Relaxed structures from a DFT study of Li on Si's site in SiC (P63mc); 4H polytype, quasi-cubic (k) Si site

They can include metastable forms, forms that only their symmetry keeps from distorting, and reference structures, such as a clean host or a free molecule. Many lattices were held, and may come from another functional.

A supercell with the defect (36 C, 1 Li and 35 Si atoms, charge -3), relaxed in r2SCAN:
72
Lattice="9.228 0 0 4.614 7.9917 0 0 0 10.0714" pbc="T T T"
C 4.614 2.663 1.888
C 7.694 2.66 1.884
C 10.763 2.66 1.884
C 6.152 5.331 1.884
C 9.228 5.327 1.876
C 12.305 5.332 1.884
C 7.686 7.989 1.884
C 10.77 7.989 1.884
C 0 -0.001 2.041
Si 9.231 1.738 2.508
Si 3.071 1.773 2.505
Si 6.162 1.773 2.505
Si 7.686 4.438 2.497
Si 10.775 4.438 2.497
Si 4.617 4.45 2.505
Si 6.12 7.125 2.508
Si 9.231 7.113 2.497
Si 12.341 7.125 2.508
C 3.082 1.781 4.411
C 6.159 1.781 4.411
C 9.234 1.802 4.425
C 4.62 4.447 4.411
C 7.698 4.447 4.397
C 10.771 4.446 4.397
C 6.176 7.1 4.425
C 9.235 7.108 4.397
C 12.293 7.099 4.425
Si 0.003 0.003 5.03
Si 4.617 2.667 5.043
Si 7.701 2.672 5.04
Si 10.761 2.672 5.04
Si 6.163 5.336 5.04
Si 9.231 5.331 5.027
Si 12.299 5.335 5.04
Si 7.693 7.986 5.04
Si 10.769 7.986 5.04
C 0.001 0 6.912
C 4.615 2.664 6.933
C 7.69 2.671 6.912
C 10.768 2.671 6.912
C 6.159 5.323 6.912
C 9.229 5.328 6.915
C 12.299 5.323 6.912
C 7.698 7.989 6.912
C 10.76 7.989 6.912
Si 1.536 0.886 7.594
Si 4.613 0.878 7.58
Si 7.688 0.885 7.594
Si 9.226 3.543 7.555
Si 3.067 3.553 7.58
Si 6.157 3.554 7.58
Si 4.612 6.213 7.594
Si 7.682 6.217 7.555
Si 10.77 6.217 7.555
C 1.65 0.951 9.384
C 7.566 0.951 9.384
C 9.222 3.546 9.443
C 4.608 6.074 9.384
C 7.684 6.211 9.443
C 10.76 6.21 9.443
C 4.608 0.864 9.466
C 3.054 3.555 9.466
C 6.162 3.556 9.466
Si 3.034 0.023 10.045
Si 6.188 0.023 10.044
Si 1.537 2.615 10.044
Si 7.685 2.615 10.045
Si 3.114 5.347 10.045
Si 6.107 5.347 10.044
Si 4.611 2.662 10.055
Si 9.225 5.326 10.052
Li 13.839 7.989 10.059

A supercell with the defect (128 C, 1 Li and 127 Si atoms, charge -3), relaxed in r2SCAN:
256
Lattice="12.304 0 0 6.152 10.6556 0 0 0 20.1428" pbc="T T T"
C 4.613 2.663 1.888
C 7.692 2.663 1.888
C 10.768 2.663 1.888
C 13.84 2.663 1.887
C 6.152 5.33 1.888
C 9.231 5.33 1.892
C 12.304 5.326 1.888
C 15.377 5.329 1.892
C 7.69 7.994 1.888
C 10.765 7.992 1.888
C 13.842 7.991 1.888
C 16.916 7.993 1.887
C 9.227 10.654 1.887
C 12.304 10.652 1.892
C 15.38 10.653 1.887
C 0 0 2.053
Si 12.305 1.738 2.503
Si 3.065 1.77 2.503
Si 6.153 1.775 2.506
Si 9.241 1.769 2.503
Si 4.614 4.441 2.506
Si 7.692 4.441 2.505
Si 10.767 4.428 2.506
Si 13.842 4.428 2.506
Si 6.152 7.119 2.503
Si 9.218 7.111 2.506
Si 12.304 7.104 2.506
Si 15.39 7.111 2.506
Si 7.658 9.788 2.502
Si 10.756 9.774 2.506
Si 13.853 9.773 2.506
Si 16.951 9.787 2.501
C 3.076 1.777 4.415
C 6.154 1.778 4.411
C 9.232 1.776 4.414
C 12.306 1.802 4.432
C 4.616 4.442 4.411
C 7.692 4.441 4.411
C 10.767 4.444 4.412
C 13.845 4.444 4.413
C 6.154 7.108 4.414
C 9.231 7.104 4.412
C 12.306 7.105 4.411
C 15.38 7.103 4.413
C 7.714 9.757 4.432
C 10.771 9.769 4.413
C 13.841 9.769 4.413
C 16.899 9.757 4.431
Si 0.001 0.001 4.992
Si 6.153 -0.001 5.025
Si 4.612 2.663 5.025
Si 7.695 2.663 5.025
Si 10.773 2.666 5.03
Si 13.837 2.666 5.031
Si 6.153 5.333 5.025
Si 9.23 5.329 5.024
Si 12.305 5.327 5.024
Si 15.38 5.33 5.025
Si 7.695 7.997 5.03
Si 10.766 7.993 5.024
Si 13.844 7.993 5.024
Si 16.915 7.997 5.03
Si 9.227 10.651 5.031
Si 15.383 10.65 5.031
C 0 0 6.914
C 3.08 0.003 6.929
C 6.152 0.001 6.923
C 9.224 0.002 6.929
C 1.542 2.666 6.929
C 4.615 2.665 6.923
C 7.689 2.665 6.923
C 10.762 2.666 6.929
C 3.077 5.327 6.923
C 6.152 5.327 6.923
C 9.227 5.327 6.923
C 12.304 5.328 6.922
C 4.614 7.987 6.929
C 7.69 7.988 6.929
C 10.766 7.992 6.922
C 13.842 7.992 6.922
Si 1.534 0.886 7.546
Si 10.768 0.885 7.546
Si 12.303 3.549 7.549
Si 6.152 3.551 7.549
Si 10.765 6.215 7.548
Si 13.842 6.215 7.548
Si 6.151 8.882 7.546
Si 9.226 8.88 7.549
Si 12.303 8.88 7.548
Si 15.381 8.88 7.549
Si 4.613 0.888 7.551
Si 7.69 0.888 7.551
Si 3.076 3.551 7.551
Si 9.227 3.551 7.551
Si 4.614 6.215 7.551
Si 7.689 6.215 7.551
C 1.536 0.886 9.445
C 4.613 0.888 9.448
C 7.687 0.888 9.448
C 10.764 0.886 9.445
C 3.076 3.55 9.448
C 6.15 3.55 9.447
C 9.224 3.55 9.448
C 12.302 3.55 9.447
C 4.613 6.212 9.448
C 7.687 6.213 9.448
C 10.763 6.214 9.445
C 13.841 6.214 9.445
C 6.15 8.878 9.445
C 9.226 8.878 9.447
C 12.302 8.879 9.445
C 15.378 8.878 9.447
Si -0.001 -0.001 10.07
Si 3.074 0 10.071
Si 6.151 0 10.072
Si 9.228 0 10.071
Si 1.537 2.662 10.071
Si 4.614 2.664 10.073
Si 7.688 2.663 10.073
Si 10.765 2.662 10.071
Si 3.076 5.326 10.072
Si 6.151 5.326 10.073
Si 9.226 5.326 10.072
Si 12.303 5.327 10.07
Si 4.614 7.991 10.071
Si 7.688 7.991 10.071
Si 10.765 7.991 10.07
Si 13.841 7.991 10.07
C 0 0 11.953
C 3.076 0 11.955
C 6.152 0 11.956
C 9.228 0 11.955
C 1.538 2.664 11.955
C 4.615 2.664 11.959
C 7.689 2.664 11.959
C 10.766 2.664 11.955
C 3.076 5.327 11.956
C 6.152 5.327 11.959
C 9.227 5.327 11.956
C 12.304 5.328 11.954
C 4.614 7.991 11.955
C 7.69 7.991 11.955
C 10.766 7.991 11.954
C 13.841 7.991 11.954
Si 3.077 1.776 12.596
Si 6.153 1.776 12.597
Si 9.229 1.776 12.596
Si 12.305 1.775 12.595
Si 4.615 4.441 12.597
Si 7.691 4.441 12.597
Si 10.767 4.441 12.593
Si 13.843 4.441 12.593
Si 6.153 7.105 12.596
Si 9.229 7.104 12.593
Si 12.305 7.104 12.593
Si 15.38 7.104 12.593
Si 7.69 9.769 12.595
Si 10.767 9.768 12.593
Si 13.842 9.768 12.593
Si 16.92 9.769 12.595
C 3.078 1.778 14.48
C 6.154 1.778 14.485
C 9.23 1.777 14.48
C 12.306 1.777 14.476
C 4.616 4.442 14.485
C 7.692 4.441 14.485
C 10.768 4.443 14.476
C 13.844 4.444 14.476
C 6.154 7.106 14.48
C 9.232 7.105 14.476
C 12.306 7.105 14.479
C 15.38 7.105 14.476
C 7.691 9.77 14.476
C 10.77 9.768 14.476
C 13.842 9.768 14.476
C 16.921 9.77 14.476
Si 0.001 0.001 15.135
Si 4.612 2.663 15.121
Si 7.694 2.663 15.121
Si 10.771 2.665 15.117
Si 13.84 2.665 15.117
Si 6.153 5.333 15.121
Si 9.231 5.33 15.117
Si 12.305 5.328 15.114
Si 15.379 5.33 15.117
Si 7.693 7.996 15.117
Si 10.767 7.993 15.114
Si 13.843 7.993 15.114
Si 16.917 7.996 15.117
Si 9.228 10.653 15.117
Si 12.305 10.654 15.117
Si 15.383 10.653 15.117
C 0.001 0.001 16.995
C 6.152 0 16.994
C 4.612 2.663 16.999
C 7.693 2.663 16.999
C 10.77 2.669 16.979
C 13.839 2.67 16.979
C 3.076 5.328 16.994
C 6.152 5.331 17
C 9.228 5.328 16.994
C 12.304 5.329 16.993
C 7.697 7.993 16.979
C 10.767 7.991 16.993
C 13.84 7.991 16.993
C 16.911 7.993 16.979
C 15.377 10.649 16.979
C 9.232 10.65 16.979
Si 4.605 0.88 17.641
Si 7.698 0.88 17.642
Si 3.065 3.548 17.641
Si 9.239 3.547 17.642
Si 12.304 3.542 17.63
Si 6.152 3.552 17.636
Si 4.611 6.227 17.642
Si 7.692 6.227 17.642
Si 10.765 6.215 17.631
Si 13.841 6.215 17.631
Si 9.22 8.884 17.63
Si 12.303 8.879 17.631
Si 15.386 8.883 17.63
Si 1.54 0.889 17.671
Si 10.763 0.888 17.671
Si 6.151 8.877 17.671
C 4.633 0.877 19.527
C 7.669 0.876 19.527
C 1.67 0.963 19.458
C 10.628 0.964 19.458
C 12.303 3.55 19.516
C 3.076 3.573 19.527
C 6.151 3.551 19.523
C 9.226 3.572 19.527
C 4.593 6.203 19.527
C 7.707 6.203 19.527
C 10.767 6.215 19.521
C 13.837 6.215 19.521
C 6.149 8.721 19.458
C 9.227 8.879 19.516
C 12.301 8.875 19.521
C 15.375 8.877 19.516
Li 0 0 20.128
Si 3.04 0.023 20.121
Si 6.151 0.002 20.14
Si 9.261 0.021 20.121
Si 1.54 2.621 20.121
Si 10.763 2.62 20.121
Si 4.606 2.659 20.133
Si 7.698 2.658 20.133
Si 3.078 5.325 20.14
Si 6.151 5.338 20.133
Si 9.224 5.325 20.139
Si 12.303 5.314 20.135
Si 4.649 8.01 20.121
Si 7.651 8.011 20.121
Si 10.754 7.997 20.135
Si 13.85 7.996 20.135

A supercell with the defect (36 C, 1 Li and 35 Si atoms, charge -3), relaxed in HSE06 with r2SCAN's correction to the forces for the k-mesh:
72
Lattice="9.2062 0 0 4.6031 7.9728 0 0 0 10.0483" pbc="T T T"
C 4.603 2.657 1.884
C 7.676 2.654 1.88
C 10.737 2.655 1.88
C 6.137 5.319 1.88
C 9.206 5.314 1.872
C 12.275 5.319 1.88
C 7.668 7.97 1.88
C 10.745 7.97 1.88
C 0 -0.001 2.038
Si 9.209 1.735 2.503
Si 3.064 1.769 2.5
Si 6.148 1.769 2.5
Si 4.606 4.44 2.5
Si 7.668 4.428 2.491
Si 10.749 4.427 2.491
Si 6.107 7.108 2.503
Si 9.209 7.096 2.491
Si 12.311 7.108 2.503
C 3.074 1.777 4.401
C 6.144 1.777 4.401
C 9.212 1.799 4.414
C 4.61 4.436 4.401
C 7.679 4.436 4.386
C 10.746 4.436 4.387
C 6.163 7.082 4.414
C 9.213 7.091 4.386
C 12.263 7.082 4.414
Si 0.003 0.003 5.013
Si 4.606 2.661 5.032
Si 7.682 2.666 5.028
Si 10.737 2.665 5.028
Si 6.148 5.322 5.028
Si 9.209 5.318 5.016
Si 12.27 5.322 5.028
Si 7.676 7.968 5.028
Si 10.743 7.967 5.028
C 0.001 0 6.891
C 4.604 2.657 6.917
C 7.671 2.665 6.896
C 10.743 2.665 6.896
C 6.144 5.31 6.896
C 9.207 5.315 6.9
C 12.27 5.31 6.896
C 7.68 7.97 6.896
C 10.735 7.97 6.896
Si 9.204 3.534 7.538
Si 7.664 6.202 7.538
Si 10.745 6.202 7.538
Si 1.531 0.883 7.574
Si 4.602 0.876 7.564
Si 7.671 0.883 7.574
Si 3.06 3.544 7.564
Si 6.142 3.545 7.563
Si 4.601 6.2 7.574
C 1.644 0.947 9.363
C 4.597 0.862 9.445
C 7.55 0.947 9.363
C 3.046 3.547 9.445
C 6.147 3.548 9.445
C 9.2 3.538 9.422
C 4.597 6.062 9.363
C 7.666 6.196 9.422
C 10.734 6.196 9.422
Si 3.027 0.022 10.022
Si 6.174 0.022 10.022
Si 1.533 2.609 10.022
Si 7.667 2.609 10.022
Si 4.6 2.655 10.033
Si 3.106 5.335 10.022
Si 6.093 5.335 10.022
Si 9.203 5.313 10.029
Li 13.807 7.971 10.038

A supercell with the defect (36 C, 1 Li and 35 Si atoms, charge -3), relaxed in PBEsol with r2SCAN's correction to the forces for the k-mesh:
72
Lattice="9.2371 0 0 4.6185 7.9995 0 0 0 10.0796" pbc="T T T"
C 4.619 2.666 1.89
C 7.702 2.663 1.885
C 10.773 2.664 1.885
C 6.158 5.337 1.885
C 9.237 5.332 1.878
C 12.316 5.337 1.885
C 7.694 7.996 1.885
C 10.781 7.997 1.886
C 0 -0.001 2.038
Si 9.24 1.743 2.51
Si 3.074 1.775 2.508
Si 6.168 1.775 2.508
Si 7.694 4.442 2.499
Si 10.786 4.442 2.499
Si 4.621 4.454 2.508
Si 6.129 7.131 2.51
Si 9.24 7.119 2.499
Si 12.351 7.131 2.51
C 3.085 1.783 4.415
C 6.166 1.783 4.415
C 9.243 1.806 4.426
C 4.625 4.451 4.414
C 7.706 4.452 4.4
C 10.782 4.451 4.4
C 6.184 7.107 4.426
C 9.244 7.115 4.4
C 12.304 7.106 4.426
Si 0.003 0.004 5.025
Si 4.622 2.67 5.049
Si 7.708 2.676 5.044
Si 10.773 2.675 5.044
Si 6.17 5.341 5.044
Si 9.241 5.337 5.032
Si 12.311 5.34 5.044
Si 7.702 7.994 5.044
Si 10.779 7.994 5.044
C 0.001 0 6.909
C 4.619 2.666 6.94
C 7.697 2.673 6.918
C 10.779 2.673 6.918
C 6.164 5.328 6.918
C 9.238 5.333 6.922
C 12.312 5.328 6.918
C 7.705 7.997 6.918
C 10.771 7.997 6.918
Si 1.536 0.885 7.596
Si 4.618 0.879 7.589
Si 7.698 0.885 7.596
Si 9.235 3.546 7.561
Si 3.07 3.556 7.588
Si 6.163 3.557 7.588
Si 4.617 6.222 7.596
Si 7.69 6.223 7.561
Si 10.781 6.223 7.561
C 1.645 0.948 9.393
C 7.579 0.948 9.393
C 4.612 6.087 9.393
C 4.613 0.864 9.477
C 3.055 3.559 9.477
C 6.168 3.56 9.477
C 9.23 3.55 9.452
C 7.692 6.216 9.452
C 10.77 6.216 9.452
Si 3.036 0.021 10.054
Si 6.194 0.021 10.054
Si 1.536 2.618 10.054
Si 7.693 2.618 10.055
Si 4.615 2.664 10.065
Si 9.234 5.331 10.06
Si 3.116 5.353 10.054
Si 6.115 5.353 10.054
Li 13.852 7.997 10.069
